Relaxed structures from a DFT study of P on N's site at the extrinsic stacking fault on (0001) in GaN (P63mc)

They can include metastable forms and reference structures, such as a clean host or a free molecule. Learned potentials proposed many of the starting structures, and made any amorphous part.

A guest at one site (Ga132N131P), relaxed in r2SCAN:
264
Lattice="9.551 -5.5143 0 0 11.0286 0 0 0 28.5262" pbc="T T T"
N 4.777 -2.757 1.943
N 7.96 -2.758 1.943
N 0.001 0 1.944
N 3.185 0 1.944
N 6.368 -0.001 1.943
N 1.593 2.757 1.944
N 4.776 2.757 1.943
N 7.96 2.757 1.943
N 0.001 5.514 1.943
N 3.184 5.514 1.943
N 6.368 5.514 1.943
N 1.593 8.271 1.943
Ga 6.369 -3.677 2.581
Ga 1.593 -0.92 2.582
Ga 4.777 -0.92 2.582
Ga 7.96 -0.92 2.581
Ga 0.001 1.838 2.582
Ga 3.185 1.838 2.582
Ga 6.368 1.838 2.581
Ga 1.593 4.595 2.582
Ga 4.776 4.595 2.581
Ga 7.96 4.595 2.582
Ga 0.001 7.352 2.581
Ga 3.185 7.352 2.581
N 6.369 -3.677 4.529
N 1.593 -0.92 4.531
N 4.778 -0.92 4.531
N 7.961 -0.92 4.529
N 0 1.838 4.531
N 3.185 1.838 4.531
N 6.368 1.838 4.529
N 1.593 4.596 4.531
N 4.776 4.595 4.529
N 7.959 4.594 4.531
N 0.001 7.352 4.529
N 3.185 7.352 4.529
Ga 7.959 -2.757 5.169
Ga 0 -0.001 5.168
Ga 3.186 -0.001 5.168
Ga 6.37 0 5.168
Ga 1.593 2.758 5.168
Ga 4.778 2.758 5.169
Ga 7.96 2.755 5.168
Ga -0.001 5.515 5.168
Ga 3.186 5.515 5.168
Ga 6.366 5.515 5.168
Ga 1.593 8.269 5.169
Ga 4.777 8.269 5.168
N 7.957 -2.756 7.117
N 3.188 -0.002 7.117
N 6.373 0.001 7.116
N 9.549 0.003 7.116
N 1.593 2.76 7.117
N 4.78 2.759 7.117
N 7.959 2.752 7.116
N 3.188 5.517 7.116
N 6.364 5.515 7.116
N 9.549 5.512 7.117
N 1.593 8.267 7.117
N 4.778 8.266 7.116
Ga 9.549 -3.675 7.749
Ga 4.786 -0.925 7.746
Ga 3.188 1.839 7.749
Ga 1.593 4.605 7.746
Ga 7.951 4.59 7.746
Ga 1.593 10.106 7.749
Ga 6.369 -3.678 7.762
Ga 7.962 -0.919 7.762
Ga 6.368 1.836 7.762
Ga 4.775 4.595 7.762
Ga 0 7.353 7.762
Ga 3.186 7.353 7.762
N 4.798 -0.931 9.689
N 7.966 -0.921 9.714
N -0.001 1.839 9.697
N 3.186 1.839 9.697
N 6.365 1.834 9.714
N 1.593 4.619 9.689
N 4.771 4.594 9.714
N 7.939 4.583 9.689
N 6.372 7.348 9.714
N -0.001 7.357 9.714
N 3.186 7.357 9.714
N 1.593 10.107 9.697
Ga 3.209 -0.014 10.3
Ga 1.593 2.785 10.3
Ga 9.528 5.5 10.3
Ga 4.782 -2.759 10.353
Ga 7.963 -2.759 10.354
Ga 6.373 -0.004 10.353
Ga 4.773 2.755 10.354
Ga 7.955 2.755 10.353
Ga 0.002 5.52 10.353
Ga 3.183 5.52 10.353
Ga 6.364 5.51 10.353
Ga 1.593 8.275 10.354
N 3.224 -0.023 12.239
N 1.593 2.802 12.239
N 9.513 5.491 12.239
N 4.781 -2.759 12.307
N 7.962 -2.759 12.311
N 6.372 -0.004 12.307
N 4.774 2.756 12.311
N 7.956 2.756 12.307
N 0.002 5.518 12.307
N 3.183 5.518 12.307
N 6.365 5.511 12.307
N 1.593 8.273 12.311
Ga 1.593 0.919 12.699
Ga 7.96 0.919 12.949
Ga 4.776 6.433 12.949
Ga 6.368 -1.839 12.955
Ga 4.78 0.919 12.952
Ga -0.001 3.679 12.952
Ga 3.186 3.679 12.952
Ga 6.368 3.676 12.955
Ga 1.593 6.433 12.955
Ga 7.956 6.433 12.952
Ga -0.001 9.187 12.952
Ga 3.186 9.187 12.952
N 6.355 -1.831 14.912
N 9.509 -1.775 14.914
P 1.593 0.919 14.906
N 4.853 0.924 14.914
N 7.96 0.919 14.903
N 9.518 3.607 14.914
N 3.227 3.739 14.914
N 6.381 3.683 14.912
N 1.593 6.418 14.912
N 4.776 6.433 14.903
N 7.883 6.438 14.914
N 3.218 9.121 14.914
Ga 9.35 -3.56 15.643
Ga 4.767 -0.914 15.56
Ga 7.922 -0.888 15.562
Ga 9.544 1.789 15.562
Ga 6.414 1.855 15.562
Ga 3.386 1.954 15.643
Ga 1.593 4.584 15.56
Ga 4.814 4.626 15.562
Ga 7.969 4.6 15.56
Ga 3.192 7.303 15.562
Ga 6.322 7.369 15.562
Ga 1.593 9.876 15.643
N 6.355 -3.666 17.52
N 4.77 -0.916 17.515
N 7.945 -0.913 17.52
N 6.381 1.848 17.52
N 1.593 4.588 17.515
N 4.792 4.601 17.52
N 7.966 4.598 17.515
N 0.003 7.336 17.52
N 3.182 7.336 17.52
N 9.508 -3.651 17.581
N 3.228 1.863 17.581
N 1.593 10.059 17.581
Ga 7.924 -2.737 18.204
Ga 0.001 0 18.165
Ga 3.184 0 18.165
Ga 6.359 0.011 18.165
Ga 9.546 -0.014 18.165
Ga 1.593 2.756 18.165
Ga 4.813 2.778 18.204
Ga 7.974 2.759 18.165
Ga 3.19 5.501 18.165
Ga 6.377 5.525 18.165
Ga 1.593 8.229 18.204
Ga 4.762 8.273 18.165
N 7.946 -2.75 20.142
N 0.002 0 20.118
N 3.183 0 20.118
N 6.364 0.004 20.116
N 9.55 -0.006 20.116
N 1.593 2.756 20.118
N 4.79 2.764 20.142
N 7.966 2.758 20.116
N 3.186 5.508 20.116
N 6.372 5.518 20.116
N 1.593 8.255 20.142
N 4.77 8.272 20.117
Ga 9.549 -3.675 20.755
Ga 4.774 -0.918 20.758
Ga 7.955 -0.913 20.766
Ga 3.187 1.839 20.755
Ga 6.377 1.839 20.766
Ga 9.549 1.83 20.766
Ga 1.593 4.592 20.758
Ga 4.782 4.602 20.766
Ga 7.963 4.596 20.758
Ga 3.188 7.344 20.766
Ga 6.36 7.353 20.766
Ga 1.593 10.106 20.755
N 1.593 -0.92 22.706
N 4.777 -0.92 22.707
N 7.959 -0.917 22.713
N 0 1.838 22.706
N 3.185 1.838 22.706
N 6.371 1.837 22.713
N 9.55 1.835 22.713
N 1.593 4.595 22.707
N 4.777 4.598 22.713
N 7.96 4.595 22.707
N 3.186 7.35 22.713
N 6.365 7.351 22.713
Ga 7.96 -2.757 23.345
Ga 0.001 0 23.344
Ga 3.184 0 23.344
Ga 1.593 2.756 23.344
Ga 4.777 2.757 23.345
Ga 1.593 8.271 23.345
Ga 4.775 -2.757 23.351
Ga 6.367 0 23.351
Ga 7.961 2.758 23.351
Ga 0.001 5.513 23.351
Ga 3.184 5.513 23.351
Ga 6.369 5.514 23.351
N 4.776 -2.757 25.298
N 7.96 -2.758 25.295
N 0.001 0 25.294
N 3.184 0 25.294
N 6.367 0 25.298
N 1.593 2.757 25.294
N 4.776 2.757 25.295
N 7.96 2.757 25.298
N 0.001 5.513 25.298
N 3.184 5.513 25.298
N 6.369 5.514 25.298
N 1.593 8.271 25.295
Ga 6.369 -3.676 25.935
Ga 1.593 -0.919 25.933
Ga 4.775 -0.919 25.935
Ga 7.96 -0.92 25.935
Ga 0.001 1.838 25.933
Ga 3.184 1.838 25.933
Ga 6.368 1.838 25.935
Ga 1.593 4.594 25.935
Ga 4.777 4.594 25.935
Ga 7.961 4.595 25.935
Ga 0.001 7.352 25.935
Ga 3.184 7.352 25.935
N 6.368 -3.676 27.883
N 1.593 -0.919 27.882
N 4.776 -0.919 27.883
N 7.96 -0.92 27.883
N 0.001 1.838 27.882
N 3.184 1.838 27.882
N 6.368 1.838 27.883
N 1.593 4.594 27.883
N 4.777 4.595 27.883
N 7.961 4.595 27.883
N 0.001 7.352 27.883
N 3.184 7.352 27.883
Ga 4.776 -2.757 28.521
Ga 7.96 -2.758 28.521
Ga 0.001 0 28.521
Ga 3.184 0 28.521
Ga 6.368 0 28.521
Ga 1.593 2.756 28.521
Ga 4.776 2.757 28.521
Ga 7.96 2.757 28.521
Ga 0.001 5.514 28.521
Ga 3.185 5.514 28.521
Ga 6.368 5.514 28.521
Ga 1.593 8.271 28.521

A guest at one site (Ga132N131P), relaxed in r2SCAN:
264
Lattice="9.551 -5.5143 0 0 11.0286 0 0 0 28.5262" pbc="T T T"
N 4.774 -2.757 1.936
N 7.959 -2.756 1.939
N -0.001 0 1.94
N 3.184 0 1.939
N 6.367 0 1.936
N 1.591 2.758 1.939
N 4.775 2.758 1.936
N 7.958 2.757 1.939
N -0.001 5.514 1.936
N 3.183 5.514 1.936
N 6.366 5.514 1.939
N 1.592 8.271 1.939
Ga 6.365 -3.675 2.574
Ga 1.592 -0.919 2.578
Ga 4.777 -0.92 2.576
Ga 7.959 -0.917 2.576
Ga -0.001 1.839 2.578
Ga 3.185 1.839 2.573
Ga 6.365 1.837 2.576
Ga 1.591 4.597 2.576
Ga 4.773 4.594 2.576
Ga 7.958 4.595 2.578
Ga -0.001 7.351 2.573
Ga 3.185 7.352 2.576
N 6.364 -3.674 4.52
N 1.594 -0.92 4.528
N 4.779 -0.921 4.524
N 7.959 -0.915 4.524
N 0 1.841 4.528
N 3.187 1.84 4.52
N 6.364 1.836 4.524
N 1.592 4.599 4.524
N 4.772 4.594 4.524
N 7.957 4.594 4.528
N 0 7.349 4.52
N 3.187 7.351 4.524
Ga 4.775 -2.756 5.169
Ga 7.953 -2.753 5.156
Ga 0 0 5.163
Ga 3.191 0.004 5.156
Ga 6.368 0 5.169
Ga 7.959 2.75 5.156
Ga 1.599 2.762 5.156
Ga 4.776 2.758 5.169
Ga 0 5.514 5.169
Ga 3.184 5.515 5.169
Ga 6.361 5.518 5.157
Ga 1.592 8.264 5.156
N 4.775 -2.756 7.12
N 7.947 -2.748 7.102
N 0.001 0.001 7.119
N 3.199 0.007 7.102
N 6.368 0.001 7.12
N 7.959 2.742 7.102
N 1.606 2.766 7.102
N 4.778 2.759 7.12
N 0.001 5.513 7.12
N 3.184 5.515 7.12
N 6.354 5.522 7.102
N 1.594 8.256 7.102
Ga 1.619 -0.934 7.711
Ga 0.001 1.869 7.711
Ga 7.934 4.581 7.711
Ga 6.367 -3.675 7.76
Ga 4.779 -0.919 7.762
Ga 7.959 -0.916 7.762
Ga 3.186 1.839 7.76
Ga 6.367 1.836 7.762
Ga 1.594 4.598 7.762
Ga 4.774 4.596 7.762
Ga 0.001 7.352 7.76
Ga 3.186 7.351 7.762
N 1.634 -0.942 9.648
N 0.001 1.887 9.648
N 7.919 4.572 9.648
N 6.37 -3.676 9.715
N 4.78 -0.919 9.714
N 7.96 -0.915 9.714
N 3.184 1.838 9.715
N 6.366 1.836 9.714
N 1.594 4.599 9.714
N 4.773 4.595 9.714
N 0.001 7.354 9.715
N 3.187 7.351 9.714
Ga 0.001 0.001 10.095
Ga 4.775 -2.756 10.358
Ga 7.958 -2.754 10.357
Ga 3.188 0.002 10.357
Ga 6.368 0.001 10.354
Ga 1.595 2.76 10.357
Ga 4.778 2.759 10.358
Ga 7.959 2.755 10.357
Ga 0.001 5.514 10.358
Ga 3.185 5.515 10.354
Ga 6.365 5.516 10.357
Ga 1.594 8.269 10.357
N 4.763 -2.749 12.315
N 7.917 -2.694 12.318
P 0.001 0.001 12.306
N 3.261 0.007 12.318
N 6.368 0 12.308
N 7.927 2.688 12.318
N 1.636 2.821 12.318
N 4.79 2.766 12.315
N 0.001 5.499 12.315
N 3.185 5.515 12.308
N 6.292 5.521 12.318
N 1.625 8.203 12.318
Ga 7.76 -4.479 13.049
Ga 3.174 -1.832 12.963
Ga 6.33 -1.807 12.966
Ga 4.822 0.938 12.966
Ga 7.953 0.871 12.966
Ga 1.793 1.035 13.048
Ga 0.001 3.665 12.963
Ga 3.223 3.708 12.966
Ga 6.378 3.683 12.963
Ga 1.6 6.385 12.966
Ga 4.73 6.452 12.966
Ga 0.001 8.96 13.048
N 3.177 -1.834 14.918
N 6.352 -1.832 14.925
N 4.789 0.93 14.925
N 7.962 0.903 14.925
N 0.001 3.668 14.918
N 3.2 3.682 14.925
N 6.375 3.681 14.918
N 1.59 6.417 14.925
N 4.763 6.444 14.925
N 7.916 -4.57 14.987
N 1.636 0.945 14.987
N 0.001 9.14 14.987
Ga 6.331 -3.655 15.608
Ga 1.591 -0.918 15.57
Ga 4.766 -0.908 15.566
Ga 7.956 -0.933 15.566
Ga 0 1.837 15.57
Ga 6.382 1.842 15.566
Ga 3.221 1.859 15.608
Ga 1.597 4.582 15.566
Ga 4.786 4.606 15.566
Ga 7.961 4.596 15.57
Ga 0 7.311 15.608
Ga 3.17 7.356 15.566
N 6.352 -3.668 17.548
N 1.592 -0.919 17.526
N 4.771 -0.915 17.52
N 7.958 -0.925 17.52
N 0 1.838 17.526
N 3.198 1.847 17.548
N 6.373 1.84 17.52
N 1.593 4.589 17.52
N 4.78 4.599 17.52
N 7.959 4.595 17.526
N 0 7.335 17.548
N 3.178 7.354 17.52
Ga 7.958 -2.76 18.169
Ga 4.762 -2.75 18.175
Ga 0 0 18.166
Ga 3.182 0.002 18.169
Ga 6.367 0 18.161
Ga 1.593 2.755 18.169
Ga 4.788 2.764 18.175
Ga 7.962 2.757 18.169
Ga 0 5.499 18.175
Ga 3.184 5.514 18.161
Ga 6.369 5.516 18.169
Ga 1.589 8.271 18.169
N 4.77 -2.755 20.121
N 7.958 -2.758 20.118
N -0.001 0 20.116
N 3.182 0 20.118
N 6.367 0 20.112
N 1.591 2.756 20.118
N 4.78 2.759 20.121
N 7.959 2.757 20.118
N -0.001 5.508 20.121
N 3.183 5.514 20.112
N 6.367 5.514 20.118
N 1.59 8.271 20.118
Ga 6.365 -3.676 20.754
Ga 1.591 -0.919 20.755
Ga 4.774 -0.917 20.756
Ga 7.956 -0.921 20.756
Ga -0.001 1.837 20.755
Ga 3.185 1.839 20.754
Ga 6.369 1.837 20.756
Ga 1.593 4.593 20.756
Ga 4.775 4.597 20.756
Ga 7.959 4.595 20.755
Ga -0.001 7.35 20.754
Ga 3.18 7.351 20.756
N 9.55 -3.677 22.704
N 4.774 -0.919 22.705
N 7.957 -0.92 22.705
N 3.183 1.838 22.703
N 6.367 1.837 22.705
N 9.55 1.837 22.703
N 1.592 4.594 22.705
N 4.774 4.596 22.705
N 7.958 4.595 22.704
N 3.182 7.351 22.705
N 6.366 7.352 22.703
N 1.59 10.109 22.704
Ga 7.958 -2.758 23.342
Ga 3.182 0 23.342
Ga 6.366 -0.001 23.343
Ga 9.55 -0.001 23.341
Ga 1.591 2.756 23.342
Ga 4.775 2.757 23.341
Ga 7.959 2.756 23.342
Ga 3.182 5.514 23.343
Ga 6.366 5.514 23.342
Ga 9.55 5.514 23.342
Ga 1.59 8.271 23.342
Ga 4.774 8.271 23.342
N 7.958 -2.758 25.291
N 3.182 0 25.291
N 6.366 -0.001 25.291
N 9.55 -0.001 25.29
N 1.59 2.756 25.291
N 4.774 2.757 25.29
N 7.958 2.757 25.291
N 3.182 5.514 25.291
N 6.366 5.514 25.291
N 9.55 5.514 25.291
N 1.59 8.271 25.291
N 4.774 8.271 25.29
Ga 9.55 -3.677 25.929
Ga 4.774 -0.92 25.928
Ga 7.958 -0.92 25.928
Ga 3.182 1.838 25.929
Ga 6.366 1.838 25.928
Ga 9.55 1.838 25.929
Ga 1.59 4.594 25.928
Ga 4.774 4.595 25.928
Ga 7.958 4.595 25.929
Ga 3.182 7.352 25.928
Ga 6.366 7.352 25.929
Ga 1.59 10.109 25.929
N 6.366 -3.677 27.878
N 9.55 -3.677 27.878
N 1.591 -0.919 27.878
N 4.774 -0.919 27.877
N 7.958 -0.92 27.877
N 3.182 1.838 27.878
N 6.367 1.838 27.877
N 9.55 1.838 27.878
N 1.591 4.595 27.877
N 4.775 4.595 27.877
N 7.958 4.595 27.878
N 3.182 7.352 27.877
Ga 9.55 -5.515 28.517
Ga 4.774 -2.757 28.514
Ga 7.958 -2.757 28.516
Ga 3.183 0 28.516
Ga 6.366 0 28.515
Ga 9.55 -0.001 28.514
Ga 1.591 2.757 28.516
Ga 4.775 2.757 28.514
Ga 7.958 2.757 28.516
Ga 3.183 5.514 28.515
Ga 6.366 5.514 28.516
Ga 1.591 8.271 28.516

A guest at one site (Ga132N131P), relaxed in r2SCAN:
264
Lattice="9.551 -5.5143 0 0 11.0286 0 0 0 28.5262" pbc="T T T"
Ga 4.776 -2.757 0.002
Ga 7.961 -2.759 0.002
Ga 0.002 -0.001 0
Ga 3.184 0 0
Ga 6.367 -0.001 0
Ga 1.593 2.756 0
Ga 4.776 2.756 0
Ga 7.959 2.756 0.002
Ga 0.001 5.513 0.002
Ga 3.184 5.512 0
Ga 6.367 5.513 0.002
Ga 1.592 8.271 0.002
N 4.776 -2.758 1.95
N 7.96 -2.759 1.95
N 0.001 -0.001 1.949
N 3.185 -0.001 1.949
N 6.368 -0.001 1.949
N 1.593 2.756 1.949
N 4.776 2.756 1.949
N 7.96 2.756 1.95
N 0.001 5.513 1.95
N 3.184 5.513 1.949
N 6.368 5.513 1.95
N 1.593 8.271 1.95
Ga 6.368 -3.677 2.587
Ga 1.593 -0.92 2.587
Ga 4.776 -0.92 2.587
Ga 7.96 -0.92 2.587
Ga 0.001 1.837 2.587
Ga 3.185 1.837 2.587
Ga 6.368 1.837 2.587
Ga 1.593 4.594 2.587
Ga 4.776 4.594 2.587
Ga 7.96 4.594 2.587
Ga 0.001 7.351 2.587
Ga 3.185 7.351 2.587
N 6.368 -3.677 4.535
N 1.593 -0.92 4.536
N 4.777 -0.92 4.536
N 7.961 -0.92 4.536
N 0.001 1.837 4.536
N 3.185 1.837 4.536
N 6.368 1.837 4.536
N 1.593 4.594 4.536
N 4.776 4.594 4.536
N 7.96 4.594 4.536
N 0.001 7.351 4.535
N 3.185 7.352 4.536
Ga 4.777 -2.759 5.173
Ga 7.96 -2.759 5.173
Ga 3.185 -0.001 5.174
Ga 6.369 -0.002 5.174
Ga 1.593 2.756 5.174
Ga 4.777 2.756 5.174
Ga 7.961 2.756 5.173
Ga 0.001 5.514 5.173
Ga 3.185 5.514 5.174
Ga 6.368 5.514 5.173
Ga 1.592 8.27 5.173
Ga 0 11.027 5.174
N 4.778 -2.758 7.122
N 7.959 -2.759 7.122
N 3.185 -0.002 7.122
N 6.37 -0.002 7.123
N 1.592 2.757 7.122
N 4.777 2.757 7.122
N 7.961 2.755 7.122
N 0.001 5.515 7.122
N 3.185 5.516 7.123
N 6.368 5.515 7.122
N 9.55 5.512 7.123
N 1.591 8.27 7.122
Ga 6.368 -3.677 7.765
Ga 4.778 -0.921 7.759
Ga 7.964 -0.922 7.76
Ga 0 1.837 7.759
Ga 3.185 1.837 7.758
Ga 6.37 1.837 7.759
Ga 1.593 4.596 7.759
Ga 4.777 4.596 7.759
Ga 7.957 4.592 7.76
Ga 0.001 7.351 7.765
Ga 3.185 7.356 7.76
Ga 1.592 10.108 7.759
N 6.368 -3.677 9.716
N 9.55 -3.679 9.707
N 4.78 -0.92 9.707
N 7.969 -0.925 9.707
N 3.185 1.837 9.706
N 6.37 1.835 9.707
N 1.594 4.598 9.707
N 4.775 4.598 9.707
N 7.951 4.589 9.707
N 0.001 7.352 9.716
N 3.185 7.362 9.707
N 1.59 10.108 9.707
Ga 3.185 -0.003 10.337
Ga 6.378 -0.006 10.335
Ga 1.59 2.758 10.337
Ga 4.779 2.758 10.337
Ga 3.185 5.525 10.335
Ga 9.542 5.508 10.335
Ga 4.777 -2.755 10.354
Ga 7.962 -2.76 10.354
Ga 7.958 2.754 10.354
Ga 0.004 5.513 10.354
Ga 6.365 5.513 10.354
Ga 1.592 8.274 10.354
N 4.778 -2.751 12.308
N 7.965 -2.762 12.308
N 3.185 -0.002 12.288
N 6.39 -0.013 12.28
N 1.591 2.758 12.288
N 4.778 2.758 12.288
N 7.955 2.752 12.308
N 0.007 5.512 12.308
N 3.185 5.539 12.28
N 6.362 5.512 12.308
N 9.53 5.501 12.28
N 1.591 8.277 12.308
Ga 6.375 -1.84 12.948
Ga 1.567 0.904 12.892
Ga 4.801 0.904 12.892
Ga 7.965 0.914 12.948
Ga 3.184 3.705 12.892
Ga 9.545 3.674 12.948
Ga 1.594 6.439 12.948
Ga 4.775 6.439 12.948
Ga 7.955 6.428 12.948
Ga 3.184 -1.834 12.951
Ga 0.004 3.674 12.951
Ga 6.365 3.674 12.951
N 1.552 0.895 14.83
N 4.817 0.895 14.83
N 3.184 3.723 14.83
N 3.184 -1.835 14.908
N 6.373 -1.839 14.902
N 7.963 0.915 14.902
N 0.003 3.675 14.908
N 6.365 3.675 14.908
N 9.546 3.675 14.902
N 1.594 6.438 14.902
N 4.774 6.438 14.902
N 7.956 6.429 14.902
Ga 3.184 1.838 15.281
Ga 6.368 -3.676 15.543
Ga 9.548 -3.678 15.547
Ga 4.779 -0.921 15.547
Ga 6.371 1.837 15.547
Ga 1.592 4.599 15.547
Ga 4.777 4.599 15.547
Ga 0.001 7.352 15.543
Ga 1.589 10.107 15.547
Ga 7.961 -0.92 15.554
Ga 7.959 4.595 15.554
Ga 3.184 7.353 15.554
N 6.368 -3.676 17.496
N 9.475 -3.673 17.508
N 4.811 -0.987 17.508
N 7.948 -0.912 17.512
P 3.184 1.838 17.485
N 6.444 1.841 17.508
N 7.972 4.602 17.512
N 1.551 4.66 17.508
N 4.817 4.66 17.508
N 3.184 7.339 17.512
N 0 7.352 17.496
N 1.557 10.042 17.508
Ga 7.914 -2.743 18.158
Ga 3.184 -0.232 18.233
Ga 0.01 0.005 18.163
Ga 6.358 0.005 18.163
Ga 9.517 0.033 18.158
Ga 8.005 2.771 18.158
Ga 1.392 2.873 18.233
Ga 4.976 2.873 18.233
Ga 3.184 5.503 18.163
Ga 6.403 5.547 18.158
Ga 1.581 8.225 18.158
Ga 4.787 8.225 18.158
N 7.95 -2.754 20.115
N 0.004 0.002 20.118
N 6.363 0.002 20.118
N 9.543 0.006 20.115
N 7.969 2.761 20.115
N 3.184 5.509 20.118
N 6.376 5.521 20.115
N 1.59 8.261 20.115
N 4.777 8.261 20.115
N 3.184 -0.048 20.168
N 1.551 2.781 20.168
N 4.817 2.781 20.168
Ga 3.184 1.838 20.716
Ga 6.368 -3.676 20.766
Ga 9.53 -3.681 20.781
Ga 4.79 -0.936 20.781
Ga 7.957 -0.918 20.759
Ga 6.389 1.834 20.781
Ga 1.585 4.616 20.781
Ga 4.783 4.616 20.781
Ga 7.962 4.596 20.759
Ga 3.184 7.349 20.759
Ga 0 7.352 20.766
Ga 1.578 10.093 20.781
N 6.368 -3.677 22.714
N 9.543 -3.681 22.725
N 4.783 -0.924 22.725
N 7.961 -0.92 22.71
N 3.184 1.838 22.685
N 6.376 1.833 22.725
N 1.592 4.604 22.725
N 4.776 4.604 22.725
N 7.958 4.594 22.71
N 0 7.352 22.714
N 3.184 7.353 22.71
N 1.584 10.104 22.725
Ga 3.184 0.002 23.34
Ga 1.595 2.755 23.34
Ga 4.773 2.755 23.34
Ga 7.957 -2.756 23.358
Ga 6.372 -0.003 23.36
Ga 9.548 0.001 23.358
Ga 7.962 2.759 23.358
Ga 3.184 5.519 23.36
Ga 6.371 5.515 23.358
Ga 9.547 5.511 23.36
Ga 1.592 8.267 23.358
Ga 4.775 8.267 23.358
N 7.958 -2.757 25.305
N 3.184 0 25.294
N 6.369 -0.002 25.306
N 9.55 0 25.305
N 1.593 2.756 25.294
N 4.775 2.756 25.294
N 7.961 2.758 25.305
N 3.184 5.515 25.306
N 6.37 5.514 25.305
N 1.593 8.269 25.305
N 4.775 8.269 25.305
N -0.001 11.027 25.306
Ga 6.368 -3.677 25.944
Ga 1.594 -0.919 25.938
Ga 4.774 -0.919 25.938
Ga 7.959 -0.92 25.945
Ga 0.002 1.838 25.938
Ga 3.184 1.837 25.935
Ga 6.366 1.838 25.938
Ga 1.592 4.592 25.938
Ga 4.776 4.592 25.938
Ga 7.96 4.594 25.945
Ga 0 7.351 25.944
Ga 3.184 7.351 25.945
N 6.368 -3.677 27.891
N 1.593 -0.92 27.887
N 4.775 -0.92 27.887
N 7.96 -0.92 27.892
N 0.001 1.838 27.887
N 3.184 1.837 27.885
N 6.367 1.838 27.887
N 1.592 4.593 27.887
N 4.776 4.593 27.887
N 7.96 4.594 27.892
N 0.001 7.351 27.891
N 3.184 7.351 27.892
